Relaxed point defects in LaOS (Cmce)

Each is one defect in a periodic cell, named by the atoms that it adds and removes. Nearby atoms may have rearranged, and its site needn't be the most stable one. Unless it was free, the lattice is the bulk crystal's, which may come from another functional.

One interstitial La atom (La25O24S24, charge +2, atomic moments summing to 0.7 μB), loosely relaxed in r2SCAN:
73
Lattice="0 0 11.8907 6.6346 -8.9255 5.9453 6.6346 8.9255 5.9453" pbc="T T T"
O 3.388 -4.42 4.51
O 3.32 -1.396 4.455
O 3.325 1.543 4.472
La 4.567 -2.665 5.891
La 2.109 0.057 5.949
La 4.492 2.992 5.951
La 4.585 -5.91 6.058
S 6.639 5.258 6.718
S 6.689 -0.656 6.764
S 6.917 -6.93 6.905
O 3.326 -1.49 7.399
O 3.319 1.467 7.418
O 3.316 4.438 7.428
S 6.629 -3.783 8.113
S 6.643 2.227 8.223
S 6.645 8.087 8.319
La 8.801 -5.94 8.942
La 4.484 0.023 8.911
La 8.805 5.986 8.925
La 8.815 0.016 8.968
La 4.479 5.945 8.95
La 4.552 -5.968 9.26
S 6.628 -2.293 9.597
S 6.608 3.809 9.587
S 6.612 -8.268 9.781
O 9.963 -4.416 10.428
O 3.334 -1.465 10.375
O 9.974 -1.455 10.441
O 3.321 1.521 10.394
O 3.314 -4.437 10.458
O 9.974 1.623 10.51
S 6.601 0.748 11.04
S 6.663 -5.15 11.217
S 6.651 6.62 11.184
La 8.283 3.004 11.788
La 8.758 -2.995 11.899
La 4.505 -2.913 11.885
La 2.175 -0.011 11.885
La 4.406 2.99 11.901
La 11.223 -0.272 11.961
S 6.636 -6.698 12.618
S 6.668 -0.644 12.597
S 6.614 5.209 12.724
O 3.339 -1.508 13.38
O 9.945 -1.545 13.395
O 10.184 1.431 13.436
O 3.368 1.468 13.381
O 10.001 4.391 13.381
O 3.317 4.454 13.394
S 6.616 -3.577 14.035
S 6.686 2.197 14.156
S 6.639 8.228 14.168
La 4.533 -5.901 14.652
La 8.795 -5.935 14.85
La 4.514 0.051 14.846
La 8.815 5.937 14.846
La 8.832 0.02 14.875
La 4.495 5.939 14.88
S 6.657 -2.077 15.494
S 6.657 3.733 15.576
S 6.621 -8.135 15.653
O 9.974 -4.418 16.368
O 9.964 -1.431 16.372
O 9.931 1.533 16.448
S 6.837 -4.944 16.816
S 6.697 6.64 17.042
S 6.645 0.734 17.093
La 8.788 -2.951 17.851
La 11.131 -0.041 17.893
La 8.693 2.991 17.875
O 9.931 4.451 19.31
O 9.95 -1.501 19.374
O 9.948 1.484 19.354

One interstitial O atom (La24O25S24, charge -2), loosely relaxed in r2SCAN:
73
Lattice="0 0 11.8907 6.6346 -8.9255 5.9453 6.6346 8.9255 5.9453" pbc="T T T"
O 3.364 -4.458 4.438
O 3.301 -1.409 4.433
O 3.315 1.578 4.462
La 4.653 -2.976 5.943
La 4.509 3.002 5.934
La 2.135 -0.03 5.971
S 6.636 -0.692 6.706
S 6.634 5.327 6.699
S 6.634 -6.84 6.996
O 3.341 1.465 7.413
O 3.32 4.436 7.415
O 3.337 -1.469 7.459
S 6.635 2.203 8.099
S 6.636 8.068 8.309
S 6.637 -3.48 8.415
La 4.486 -5.887 8.941
La 8.784 -5.884 8.942
La 4.513 0.004 8.928
La 8.756 0.006 8.929
La 4.473 5.955 8.939
La 8.796 5.956 8.939
S 6.634 3.746 9.515
S 6.636 -8.198 9.676
S 6.636 -2.069 9.96
O 3.305 -4.384 10.419
O 9.966 -4.384 10.423
O 3.311 -1.434 10.414
O 9.96 -1.435 10.413
O 3.336 1.508 10.39
O 9.935 1.507 10.391
S 6.635 -5.234 11.112
S 6.634 0.911 11.138
S 6.635 6.486 11.06
La 4.487 -2.944 11.896
La 8.781 -2.944 11.899
La 2.123 0.023 11.886
La 11.149 0.023 11.882
La 4.473 3.01 11.881
La 8.8 3.012 11.879
S 6.636 -6.665 12.65
S 6.635 5.053 12.586
S 6.635 -0.507 12.694
O 3.307 -1.493 13.355
O 9.962 -1.494 13.356
O 3.294 1.496 13.357
O 9.974 1.495 13.353
O 3.318 4.446 13.393
O 9.95 4.444 13.395
S 6.638 7.997 13.909
S 6.635 -3.756 14.144
S 6.636 2.274 14.24
La 4.468 -5.975 14.827
La 8.801 -5.973 14.83
La 4.514 6.006 14.817
La 8.756 6.008 14.812
La 4.468 0.049 14.857
La 8.804 0.048 14.856
S 6.635 -2.056 15.356
S 6.635 -8.093 15.632
S 6.636 3.812 15.662
O 9.908 -4.461 16.333
O 9.971 -1.409 16.322
O 9.958 1.575 16.355
S 6.631 -6.218 16.923
S 6.634 0.717 17.046
S 6.636 6.759 17.053
O 6.638 -3.87 17.724
La 8.62 -2.974 17.833
La 8.764 3.001 17.822
La 11.135 -0.035 17.861
O 9.929 1.464 19.301
O 9.948 4.437 19.307
O 9.932 -1.469 19.356

One interstitial O atom (La24O25S24, charge -4), relaxed in r2SCAN:
73
Lattice="0 0 11.8907 6.6346 -8.9255 5.9453 6.6346 8.9255 5.9453" pbc="T T T"
O 3.352 -4.447 4.431
O 3.313 -1.432 4.452
O 3.307 1.56 4.452
La 4.642 -2.999 5.947
La 4.494 2.987 5.905
La 2.13 -0.079 6.014
S 6.636 -0.721 6.721
S 6.635 5.363 6.689
S 6.636 -6.961 7.299
O 3.355 1.441 7.399
O 3.343 4.456 7.379
O 3.363 -1.505 7.485
S 6.634 2.186 8.048
S 6.635 -3.482 8.43
S 6.635 7.981 8.487
La 4.551 -5.929 8.918
La 8.718 -5.928 8.913
La 4.5 0.013 8.945
La 8.768 0.016 8.943
La 4.481 5.948 8.932
La 8.789 5.952 8.936
S 6.634 3.761 9.448
S 6.636 -8.443 10.003
S 6.635 -2.052 9.963
O 3.301 -4.382 10.417
O 9.972 -4.381 10.417
O 3.277 -1.405 10.411
O 9.993 -1.403 10.407
O 3.33 1.525 10.386
O 9.94 1.524 10.389
S 6.637 -5.222 11.129
S 6.634 0.976 11.097
S 6.632 6.272 11.088
La 4.442 -2.905 11.872
La 8.826 -2.905 11.872
La 2.056 0.114 11.905
La 11.215 0.113 11.903
La 4.457 3.016 11.869
La 8.814 3.015 11.87
S 6.636 -6.695 12.634
S 6.634 4.878 12.639
S 6.635 -0.424 12.66
O 3.275 -1.464 13.359
O 9.992 -1.465 13.36
O 3.315 1.5 13.353
O 9.955 1.5 13.351
O 3.305 4.438 13.384
O 9.965 4.434 13.387
S 6.636 -3.588 13.918
S 6.637 7.855 13.86
S 6.635 2.226 14.311
La 4.492 -5.941 14.785
La 8.777 -5.944 14.784
La 4.525 5.991 14.817
La 8.747 5.989 14.816
La 4.452 0.042 14.863
La 8.818 0.043 14.863
S 6.636 -2.024 15.3
S 6.634 -7.834 15.726
S 6.635 3.789 15.711
O 9.919 -4.449 16.322
O 9.962 -1.431 16.339
O 9.964 1.558 16.347
S 6.634 -5.876 16.546
S 6.634 0.676 17.05
S 6.635 6.802 17.037
O 6.639 -3.83 17.693
La 8.632 -2.995 17.835
La 8.775 2.989 17.799
La 11.142 -0.08 17.904
O 9.915 1.442 19.287
O 9.925 4.458 19.273
O 9.906 -1.502 19.379

One interstitial O atom (La24O25S24, charge -3, atomic moments summing to 0.6 μB), loosely relaxed in r2SCAN:
73
Lattice="0 0 11.8907 6.6346 -8.9255 5.9453 6.6346 8.9255 5.9453" pbc="T T T"
O 3.358 -4.453 4.433
O 3.304 -1.426 4.443
O 3.302 1.568 4.452
La 4.64 -2.991 5.946
La 4.497 2.984 5.915
La 2.118 -0.064 5.994
S 6.636 -0.724 6.698
S 6.634 5.348 6.68
S 6.635 -6.89 7.147
O 3.342 1.445 7.406
O 3.333 4.442 7.394
O 3.354 -1.496 7.465
S 6.635 2.182 8.061
S 6.635 -3.432 8.409
S 6.635 8.028 8.379
La 4.52 -5.906 8.927
La 8.748 -5.903 8.925
La 4.511 0.003 8.93
La 8.762 0.005 8.934
La 4.479 5.949 8.934
La 8.792 5.951 8.933
S 6.634 3.739 9.467
S 6.634 -8.331 9.842
S 6.637 -2.05 9.988
O 3.306 -4.387 10.412
O 9.966 -4.387 10.416
O 3.293 -1.42 10.406
O 9.981 -1.419 10.408
O 3.334 1.515 10.385
O 9.941 1.515 10.39
S 6.636 -5.218 11.12
S 6.635 0.949 11.134
S 6.634 6.367 11.06
La 4.468 -2.928 11.877
La 8.803 -2.929 11.881
La 2.097 0.064 11.895
La 11.176 0.063 11.9
La 4.467 3.008 11.875
La 8.804 3.009 11.873
S 6.636 -6.685 12.628
S 6.635 4.952 12.591
S 6.635 -0.469 12.681
O 3.293 -1.482 13.355
O 9.975 -1.484 13.361
O 3.305 1.495 13.359
O 9.962 1.495 13.358
O 3.309 4.439 13.385
O 9.96 4.437 13.386
S 6.637 7.919 13.876
S 6.635 -3.664 14.023
S 6.634 2.254 14.272
La 4.481 -5.955 14.803
La 8.789 -5.957 14.805
La 4.528 5.999 14.812
La 8.743 5.999 14.808
La 4.458 0.041 14.865
La 8.81 0.042 14.866
S 6.634 -2.065 15.366
S 6.635 3.8 15.687
S 6.634 -7.847 15.773
O 9.914 -4.454 16.328
O 9.967 -1.424 16.332
O 9.966 1.567 16.347
S 6.634 -5.938 16.719
S 6.633 0.7 17.049
S 6.636 6.783 17.03
O 6.637 -3.913 17.791
La 8.632 -2.988 17.837
La 8.771 2.989 17.807
La 11.152 -0.062 17.884
O 9.926 1.448 19.295
O 9.936 4.445 19.285
O 9.917 -1.493 19.361

One interstitial S atom (La24O24S25, charge -2), loosely relaxed in r2SCAN:
73
Lattice="0 0 11.8907 6.6346 -8.9255 5.9453 6.6346 8.9255 5.9453" pbc="T T T"
O 3.295 1.518 4.447
O 3.274 -1.466 4.451
La 2.15 -0.026 5.942
La 4.455 -3.142 5.982
La 4.47 2.958 5.952
S 5.012 -6.201 6.214
S 6.633 -0.892 6.669
S 6.625 5.182 6.669
O 3.299 -1.565 7.415
O 3.352 1.396 7.399
O 3.336 4.405 7.452
S 6.616 2.267 8.122
S 6.604 8.34 8.052
S 6.582 -3.838 8.167
La 8.805 -5.902 8.927
La 4.542 -0.082 8.872
La 8.714 -0.046 8.889
La 4.53 5.97 8.898
La 8.742 5.952 8.911
La 2.247 2.933 8.961
S 6.609 -8.08 9.583
S 6.615 -2.377 9.685
S 6.65 3.684 9.662
O 3.496 1.413 10.3
O 9.715 1.441 10.301
O 9.938 -4.435 10.44
O 3.307 -1.477 10.384
O 9.882 -1.477 10.417
O 3.536 4.522 10.388
O 9.853 4.537 10.377
S 6.604 0.79 11.107
S 6.628 6.765 11.139
S 6.602 -5.249 11.236
La 2.164 -0.001 11.832
La 4.445 -3.009 11.892
La 8.742 -3.003 11.915
La 10.954 0.03 11.944
La 8.739 2.936 11.927
La 4.492 2.953 11.886
S 6.57 -0.757 12.509
S 6.598 5.245 12.578
S 6.646 -6.745 12.701
O 9.877 -1.577 13.424
O 3.267 -1.528 13.357
O 3.284 1.433 13.38
O 9.583 1.3 13.504
O 3.497 4.483 13.506
O 9.687 4.486 13.507
S 6.55 -3.548 13.953
S 6.531 2.241 14.136
S 6.638 8.23 14.17
La 4.436 -0.019 14.851
La 10.958 2.935 14.859
La 4.524 5.987 14.931
La 8.687 5.974 14.898
La 4.465 -5.985 15.013
La 8.638 -0.089 14.959
S 6.473 -2.134 15.492
S 6.588 -8.193 15.715
S 6.598 3.664 15.668
O 9.974 -1.483 16.38
O 9.88 1.47 16.414
O 9.873 4.482 16.395
S 6.993 -4.746 16.636
S 6.569 0.688 17.188
S 6.589 6.75 17.178
S 7.994 -6.031 17.894
La 8.903 -3.048 17.867
La 11.125 0.014 17.855
La 8.774 2.954 17.899
O 9.961 1.441 19.347
O 10.001 -1.512 19.351
O 9.927 4.406 19.377

One interstitial S atom (La24O24S25, charge -4), loosely relaxed in r2SCAN:
73
Lattice="0 0 11.8907 6.6346 -8.9255 5.9453 6.6346 8.9255 5.9453" pbc="T T T"
O 3.311 -1.482 4.471
O 3.28 1.496 4.462
O 3.333 4.477 4.512
La 2.094 -0.083 5.912
La 4.444 -3.144 5.981
La 4.46 2.918 5.985
S 4.979 -6.156 6.167
S 6.627 5.193 6.669
S 6.633 -1.004 6.754
O 3.282 -1.573 7.409
O 3.328 1.376 7.419
O 3.348 4.402 7.461
S 6.598 8.588 7.812
S 6.62 2.27 8.141
S 6.574 -3.854 8.21
La 8.812 -5.899 8.933
La 4.523 -0.098 8.866
La 8.739 -0.065 8.879
La 4.583 6.027 8.948
La 2.285 2.944 8.987
La 8.686 6.005 8.951
S 6.596 -7.824 9.318
S 6.616 -2.395 9.732
S 6.645 3.722 9.665
O 3.537 1.436 10.305
O 9.679 1.465 10.292
O 3.304 -1.481 10.372
O 9.889 -1.478 10.407
O 3.567 4.536 10.407
O 9.812 4.555 10.375
S 6.638 7.128 10.718
S 6.611 0.794 11.078
S 6.605 -5.271 11.245
La 2.2 0.039 11.805
La 4.412 -3.014 11.892
La 8.788 -3.007 11.92
La 10.926 0.069 11.916
La 4.571 3.013 11.951
La 8.674 3 11.962
S 6.564 -0.724 12.506
S 6.649 -6.753 12.72
S 6.584 4.937 12.967
O 9.888 -1.559 13.422
O 3.256 -1.519 13.352
O 3.311 1.46 13.38
O 9.561 1.333 13.491
O 3.447 4.486 13.508
O 9.731 4.508 13.501
S 6.551 -3.55 13.918
S 6.63 8.185 14.145
S 6.523 2.029 14.338
La 10.946 2.943 14.845
La 4.423 -0.029 14.865
La 4.592 5.93 14.888
La 8.624 5.926 14.859
La 8.639 -0.086 14.956
S 6.476 -2.121 15.447
S 6.599 -8.205 15.675
S 6.61 3.457 15.85
O 9.937 -1.491 16.387
O 9.894 1.451 16.41
O 9.856 4.47 16.405
S 6.99 -4.726 16.606
S 6.593 6.754 17.174
S 6.577 0.586 17.279
La 11.181 -0.042 17.808
S 7.983 -6.008 17.871
La 8.908 -3.057 17.874
La 8.792 2.917 17.924
O 10.021 -1.527 19.339
O 9.987 1.414 19.352
O 9.923 4.399 19.378
La 11.067 2.951 20.964

One interstitial S atom (La24O24S25, charge -1, atomic moments summing to 0.7 μB), loosely relaxed in r2SCAN:
73
Lattice="0 0 11.8907 6.6346 -8.9255 5.9453 6.6346 8.9255 5.9453" pbc="T T T"
O 3.284 -1.465 4.465
O 3.316 1.511 4.461
La 2.13 -0.003 5.938
La 4.414 -3.066 5.987
La 4.479 2.962 5.963
S 5.069 -6.16 6.157
S 6.614 -0.853 6.672
S 6.612 5.188 6.683
O 3.274 -1.543 7.416
O 3.324 1.418 7.409
O 3.319 4.409 7.454
S 6.606 8.329 8.048
S 6.611 2.259 8.145
S 6.592 -3.821 8.162
La 4.534 -0.063 8.88
La 8.699 -0.05 8.888
La 2.214 2.93 8.946
La 4.498 5.97 8.906
La 8.733 5.957 8.909
La 8.825 -5.909 8.961
S 6.608 -8.075 9.562
S 6.612 -2.364 9.674
S 6.618 3.692 9.669
O 3.485 1.429 10.297
O 9.724 1.442 10.303
O 3.326 -1.489 10.389
O 9.882 -1.485 10.406
O 3.428 4.527 10.387
O 9.848 4.538 10.375
O 9.949 -4.432 10.453
S 6.603 0.76 11.13
S 6.615 6.77 11.126
S 6.601 -5.249 11.219
La 2.192 -0.038 11.846
La 4.464 -3.015 11.906
La 8.736 -3.009 11.915
La 10.991 -0.022 11.886
La 4.479 2.961 11.889
La 8.724 2.96 11.9
S 6.592 -0.764 12.56
S 6.6 5.256 12.573
S 6.62 -6.744 12.687
O 9.889 -1.554 13.399
O 3.299 -1.541 13.375
O 3.316 1.424 13.391
O 9.755 1.378 13.436
O 3.477 4.491 13.489
O 9.712 4.488 13.49
S 6.58 -3.625 14.033
S 6.576 2.241 14.119
S 6.619 8.228 14.173
La 4.472 -0.024 14.868
La 8.69 -0.042 14.906
La 10.992 2.985 14.902
La 4.516 5.976 14.906
La 8.688 5.972 14.897
S 6.558 -2.181 15.55
S 6.602 3.676 15.64
S 6.602 -8.189 15.705
O 9.946 -1.462 16.363
O 9.889 1.497 16.384
O 9.884 4.488 16.397
S 6.846 -4.945 16.825
S 6.593 0.7 17.16
S 6.598 6.725 17.159
La 11.109 0.013 17.838
La 8.852 -3.018 17.865
La 8.744 2.962 17.875
S 8.043 -6.127 17.996
O 9.971 -1.514 19.325
O 9.93 1.441 19.325
O 9.913 4.401 19.361
La 11.05 2.927 20.885

One interstitial S atom (La24O24S25, charge -3, atomic moments summing to 0.6 μB), loosely relaxed in r2SCAN:
73
Lattice="0 0 11.8907 6.6346 -8.9255 5.9453 6.6346 8.9255 5.9453" pbc="T T T"
O 3.296 -1.472 4.464
O 3.286 1.509 4.455
La 2.12 -0.055 5.927
La 4.448 -3.146 5.985
La 4.472 2.936 5.966
S 4.996 -6.18 6.195
S 6.634 -0.947 6.71
S 6.627 5.189 6.674
O 3.29 -1.567 7.412
O 3.336 1.39 7.41
O 3.344 4.4 7.453
S 6.601 8.461 7.938
S 6.619 2.264 8.133
S 6.576 -3.847 8.193
La 8.803 -5.905 8.927
La 4.534 -0.09 8.866
La 8.729 -0.061 8.882
La 4.556 6.001 8.921
La 8.72 5.98 8.935
La 2.26 2.943 8.979
S 6.6 -7.943 9.448
S 6.616 -2.384 9.71
S 6.65 3.704 9.661
O 3.52 1.426 10.302
O 9.695 1.451 10.297
O 3.305 -1.477 10.38
O 9.892 -1.479 10.415
O 3.553 4.531 10.394
O 9.833 4.547 10.377
O 9.953 -4.443 10.45
S 6.634 6.95 10.917
S 6.609 0.793 11.088
S 6.601 -5.268 11.24
La 2.178 0.025 11.819
La 4.43 -3.012 11.894
La 8.76 -3.007 11.92
La 10.947 0.057 11.931
La 4.525 2.987 11.915
La 8.717 2.969 11.947
S 6.565 -0.732 12.51
S 6.646 -6.751 12.717
S 6.589 5.077 12.785
O 9.883 -1.567 13.417
O 3.261 -1.522 13.351
O 3.3 1.446 13.379
O 9.569 1.313 13.497
O 3.47 4.482 13.512
O 9.709 4.499 13.51
S 6.549 -3.555 13.931
S 6.528 2.127 14.24
S 6.632 8.208 14.161
La 10.954 2.935 14.844
La 4.429 -0.023 14.859
La 4.561 5.959 14.906
La 8.654 5.957 14.876
La 4.45 -5.977 15.023
La 8.637 -0.088 14.958
S 6.473 -2.129 15.46
S 6.594 -8.197 15.698
S 6.603 3.565 15.752
O 9.955 -1.486 16.381
O 9.886 1.464 16.41
O 9.864 4.476 16.4
S 6.991 -4.734 16.624
S 6.571 0.633 17.228
S 6.592 6.749 17.175
La 11.152 -0.014 17.829
S 7.989 -6.018 17.884
La 8.907 -3.056 17.869
La 8.776 2.934 17.909
O 10.013 -1.522 19.342
O 9.975 1.43 19.349
O 9.923 4.399 19.376

La in place of one O atom (La25O23S24, charge +1), loosely relaxed in r2SCAN:
72
Lattice="0 0 11.8907 6.6346 -8.9255 5.9453 6.6346 8.9255 5.9453" pbc="T T T"
La 1.927 0.198 2.696
O 3.195 -1.343 4.336
O 3.265 1.546 4.336
O 3.288 -4.41 4.428
La 4.452 -2.947 5.871
La 4.495 2.985 5.93
La 2.083 0.057 6.09
S 6.669 4.966 6.449
S 6.668 -0.688 6.698
S 6.736 -6.807 6.798
O 3.359 -4.509 7.367
O 3.339 -1.509 7.363
O 3.358 1.466 7.431
O 3.342 4.457 7.442
S 6.483 7.741 7.781
S 6.57 -3.662 8.062
S 6.657 2.276 8.198
La 8.662 5.77 8.844
La 4.545 -5.978 8.924
La 4.591 0.004 8.858
La 8.822 0.012 8.927
La 4.516 5.983 8.922
La 8.635 -5.563 9.101
S 6.665 -2.264 9.614
S 6.601 3.699 9.726
S 6.555 -7.788 10.115
O 3.363 -1.494 10.281
O 3.364 -4.442 10.375
O 9.999 -1.43 10.417
O 3.329 1.488 10.396
O 9.969 1.538 10.41
O 9.98 -4.351 10.453
S 6.633 0.681 11.128
S 6.659 6.741 11.108
S 6.653 -4.933 11.384
La 2.028 -0.144 11.467
La 4.474 -2.956 11.89
La 11.161 -0.005 11.915
La 8.784 2.947 11.888
La 4.493 3 11.873
La 8.793 -2.897 11.954
S 6.611 -0.822 12.587
S 6.629 5.255 12.602
S 6.685 -6.41 12.862
O 3.182 -1.44 13.339
O 3.331 -4.477 13.357
O 9.921 -1.477 13.413
O 9.983 1.467 13.375
O 3.299 4.409 13.421
S 6.613 2.142 13.946
S 6.668 8.159 14.15
S 6.635 -3.599 14.3
La 8.814 5.852 14.773
La 4.553 5.979 14.85
La 4.51 -5.932 14.873
La 8.811 -5.889 14.885
La 8.805 0.023 14.873
La 4.832 -0.044 14.958
S 6.603 -8.112 15.517
S 6.638 3.574 15.465
S 6.685 -2.146 15.794
O 9.95 1.511 16.329
O 9.975 -4.424 16.401
O 9.967 -1.443 16.366
S 6.712 6.435 16.856
S 6.703 -5.337 17.174
S 6.646 0.84 17.156
La 11.161 0.026 17.829
La 8.812 2.957 17.799
La 8.804 -2.945 17.856
O 9.984 -1.522 19.34
O 9.984 1.47 19.324

La in place of one O atom (La25O23S24, charge +3), loosely relaxed in r2SCAN:
72
Lattice="0 0 11.8907 6.6346 -8.9255 5.9453 6.6346 8.9255 5.9453" pbc="T T T"
La 2.202 0.284 2.631
O 3.311 -1.347 4.31
O 3.192 1.555 4.313
O 3.319 -4.428 4.437
La 4.488 -2.987 5.904
La 4.487 3 5.927
La 2.122 -0.021 6.05
S 6.66 -0.78 6.622
S 6.606 5.233 6.674
S 6.805 -6.826 6.817
O 3.342 -1.524 7.361
O 3.344 1.446 7.383
O 3.313 4.42 7.423
S 6.582 -3.611 8.083
S 6.632 2.259 8.13
S 6.32 8.132 8.292
La 4.609 0.001 8.815
La 4.504 -5.925 8.921
La 8.772 0.017 8.946
La 8.711 5.794 8.919
La 8.682 -5.496 9.025
La 4.467 5.91 8.953
S 6.653 -2.26 9.679
S 6.619 3.675 9.667
S 6.371 -8.256 9.788
O 3.367 -1.471 10.267
O 3.36 1.512 10.323
O 3.326 -4.407 10.387
O 9.986 -4.331 10.432
O 9.98 -1.413 10.415
O 9.959 1.534 10.406
S 6.608 -5.107 11.201
S 6.618 0.762 11.176
S 6.657 6.657 11.182
La 2.091 -0.053 11.414
La 4.532 3.019 11.842
La 4.463 -2.963 11.87
La 8.792 -2.899 11.938
La 11.137 0.026 11.878
La 8.779 2.955 11.897
S 6.639 -6.682 12.577
S 6.645 -0.784 12.582
S 6.643 5.168 12.649
O 3.141 -1.429 13.322
O 9.953 -1.502 13.398
O 9.998 1.481 13.379
O 3.353 4.441 13.407
O 9.972 4.432 13.351
S 6.621 -3.692 14.109
S 6.625 2.243 14.097
S 6.668 8.208 14.121
La 4.5 -5.958 14.848
La 8.776 -5.932 14.822
La 8.782 5.887 14.795
La 8.866 0.024 14.877
La 4.576 6.03 14.875
La 5.022 -0.135 14.975
S 6.594 -8.104 15.534
S 6.632 3.679 15.619
S 6.731 -2.349 15.702
O 9.948 -4.463 16.368
O 9.962 -1.458 16.378
O 9.951 1.549 16.358
S 6.676 0.799 17.147
S 6.65 6.695 17.071
S 6.724 -5.325 17.234
La 8.78 2.992 17.825
La 8.809 -2.964 17.857
La 11.088 -0.002 17.899
O 9.938 1.483 19.347
O 9.951 4.461 19.319
O 9.958 -1.514 19.369

La in place of one O atom (La25O23S24, charge +5), loosely relaxed in r2SCAN:
72
Lattice="0 0 11.8907 6.6346 -8.9255 5.9453 6.6346 8.9255 5.9453" pbc="T T T"
La 2.316 0.495 2.555
O 3.254 -1.24 4.18
O 3.152 1.64 4.28
O 3.268 -4.393 4.43
La 4.46 -3.052 5.946
La 4.494 3.016 5.949
La 2.116 0.006 6.057
S 6.633 -0.807 6.57
S 6.611 5.199 6.685
S 6.906 -6.808 6.801
O 3.322 -1.537 7.32
O 3.338 1.449 7.42
O 3.32 4.439 7.461
S 6.527 -3.593 8.039
S 6.627 2.244 8.146
S 6.513 8.118 8.234
La 4.605 -0.019 8.812
La 4.511 -5.936 8.926
La 8.78 0.018 8.949
La 8.692 5.84 8.889
La 4.515 5.944 8.955
La 8.53 -5.328 9.189
S 6.634 3.701 9.646
S 6.687 -2.307 9.681
S 6.492 -8.275 9.765
O 3.347 -1.511 10.21
O 3.309 -4.424 10.362
O 9.992 -1.386 10.434
O 3.298 1.474 10.433
O 9.934 1.556 10.414
O 3.363 4.47 10.425
O 9.987 -4.288 10.494
S 6.604 0.75 11.137
S 6.696 6.659 11.2
S 6.535 -5.071 11.299
La 1.93 -0.185 11.273
La 4.451 -2.93 11.821
La 4.574 3.061 11.756
La 11.141 0.055 11.875
La 8.742 2.94 11.884
La 8.818 -2.855 11.999
S 6.636 -6.709 12.585
S 6.641 -0.79 12.55
S 6.601 5.179 12.673
O 3.239 -1.177 13.242
O 9.958 4.399 13.341
O 3.297 -4.391 13.353
O 10.009 -1.463 13.425
O 9.98 1.49 13.392
O 3.299 4.296 13.447
S 6.599 -3.69 14.066
S 6.391 2.094 14.098
S 6.703 8.234 14.204
La 4.46 -5.923 14.832
La 8.771 -5.917 14.839
La 8.755 5.844 14.761
La 8.906 0.029 14.908
La 4.579 6.013 14.895
La 5.212 -0.456 15.101
S 6.511 -8.027 15.543
S 6.57 3.593 15.549
S 6.826 -2.533 15.782
O 9.994 -1.457 16.394
O 9.994 1.537 16.363
S 6.611 6.58 17.017
S 6.697 0.82 17.15
S 6.732 -5.295 17.255
La 8.787 2.994 17.822
La 8.847 -2.99 17.893
La 11.121 -0.003 17.911
O 9.939 1.497 19.344
O 9.982 -1.536 19.383

La in place of one O atom (La25O23S24, charge -1), loosely relaxed in r2SCAN:
72
Lattice="0 0 11.8907 6.6346 -8.9255 5.9453 6.6346 8.9255 5.9453" pbc="T T T"
La 1.716 0.166 2.744
O 3.199 -1.401 4.372
O 3.249 1.522 4.369
La 4.515 -2.988 5.819
La 4.463 2.986 5.947
La 2.117 0.02 6.122
S 6.704 4.937 6.296
S 6.665 -0.733 6.727
S 6.897 -7.056 7.062
O 3.39 -4.536 7.368
O 3.375 -1.525 7.395
O 3.357 1.457 7.458
S 6.456 7.513 7.846
S 6.578 -3.714 8.074
S 6.653 2.365 8.109
La 8.679 5.748 8.83
La 4.629 -6.041 8.897
La 4.599 0.019 8.864
La 8.838 0.023 8.96
La 4.456 5.966 8.965
La 8.661 -5.613 9.054
S 6.678 -2.313 9.643
S 6.576 3.753 9.67
S 6.5 -7.91 10.329
O 3.384 -1.474 10.282
O 3.411 -4.459 10.352
O 9.998 -4.345 10.442
O 10.057 -1.404 10.424
O 3.338 1.506 10.405
O 10.001 1.535 10.432
O 9.872 4.496 10.375
S 6.637 0.839 11.01
S 6.643 6.679 11.207
S 6.69 -4.951 11.433
La 2.07 -0.086 11.527
La 4.489 -2.937 11.869
La 8.816 -2.861 11.928
La 8.802 2.943 11.89
La 4.509 3.005 11.879
La 11.256 0.019 11.964
S 6.607 -0.746 12.413
S 6.648 5.166 12.675
S 6.7 -6.402 12.93
O 3.351 -4.48 13.352
O 9.947 -4.461 13.411
O 9.93 -1.454 13.419
O 3.187 -1.435 13.358
O 10.012 1.468 13.374
O 3.313 4.397 13.419
S 6.607 2.095 13.945
S 6.628 -3.24 14.025
S 6.651 8.215 14.14
La 8.873 5.844 14.769
La 4.549 5.974 14.849
La 4.558 -5.9 14.914
La 8.74 -5.858 14.945
La 4.715 -0.038 14.921
La 8.788 0.033 14.858
S 6.643 3.467 15.532
S 6.615 -8.107 15.579
S 6.674 -1.94 15.637
O 9.955 1.485 16.316
O 9.954 -4.438 16.433
O 9.899 -1.477 16.383
S 6.562 -4.905 16.765
S 6.747 6.494 16.796
S 6.62 0.835 17.218
La 8.7 -3.002 17.831
La 8.85 2.94 17.783
La 11.096 -0.04 17.871
O 9.965 1.438 19.335
O 9.929 -1.565 19.373
